Relaxed crystal structures

Zr2Fe12P7 (P-6), relaxed in r2SCAN:
{"group": "P-6", "cell": {"a": 8.846, "c": 3.637}, "sites": [["Zr", "1a", 0, 0, 0], ["Zr", "1d", "1/3", "2/3", 0.5], ["Fe", "3j", 0.0919, 0.3937, 0], ["Fe", "3j", 0.386, 0.2105, 0], ["Fe", "3k", 0.052, 0.7687, 0.5], ["Fe", "3k", 0.5472, 0.1177, 0.5], ["P", "1e", "2/3", "1/3", 0], ["P", "3j", 0.0845, 0.6385, 0], ["P", "3k", 0.2574, 0.0431, 0.5]]}

Zr2Re12P7 (P-6), relaxed in PBEsol:
{"group": "P-6", "cell": {"a": 9.418, "c": 3.924}, "sites": [["Zr", "1a", 0, 0, 0], ["Zr", "1d", "1/3", "2/3", 0.5], ["Re", "3j", 0.0961, 0.3889, 0], ["Re", "3j", 0.3893, 0.2155, 0], ["Re", "3k", 0.0538, 0.7668, 0.5], ["Re", "3k", 0.5448, 0.118, 0.5], ["P", "1e", "2/3", "1/3", 0], ["P", "3j", 0.0844, 0.6249, 0], ["P", "3k", 0.2605, 0.0461, 0.5]]}

Zr2Mo12P7 (P-6), relaxed in PBEsol:
{"group": "P-6", "cell": {"a": 9.515, "c": 3.997}, "sites": [["Zr", "1a", 0, 0, 0], ["Zr", "1d", "1/3", "2/3", 0.5], ["Mo", "3j", 0.1101, 0.3621, 0], ["Mo", "3j", 0.3751, 0.2185, 0], ["Mo", "3k", 0.0613, 0.7571, 0.5], ["Mo", "3k", 0.5354, 0.1175, 0.5], ["P", "1e", "2/3", "1/3", 0], ["P", "3j", 0.0786, 0.5914, 0], ["P", "3k", 0.2485, 0.0515, 0.5]]}

Zr2V12P7 (P-6), relaxed in PBEsol:
{"group": "P-6", "cell": {"a": 9.893, "c": 3.243}, "sites": [["Zr", "1a", 0, 0, 0], ["Zr", "1d", "1/3", "2/3", 0.5], ["V", "3j", 0.1018, 0.3823, 0], ["V", "3j", 0.3901, 0.2238, 0], ["V", "3k", 0.0544, 0.7657, 0.5], ["V", "3k", 0.5363, 0.1209, 0.5], ["P", "1e", "2/3", "1/3", 0], ["P", "3j", 0.0844, 0.6098, 0], ["P", "3k", 0.2384, 0.0419, 0.5]]}

Ti5Mo9P7 (P-6), relaxed in PBEsol:
{"group": "P-6", "cell": {"a": 10.408, "c": 3.214}, "sites": [["Ti", "1a", 0, 0, 0], ["Ti", "1d", "1/3", "2/3", 0.5], ["Mo", "3j", 0.1049, 0.4012, 0], ["Mo", "3j", 0.3916, 0.2138, 0], ["Mo", "3k", 0.0466, 0.7711, 0.5], ["Ti", "3k", 0.5396, 0.114, 0.5], ["P", "1e", "2/3", "1/3", 0], ["P", "3j", 0.0947, 0.6246, 0], ["P", "3k", 0.2313, 0.0318, 0.5]]}
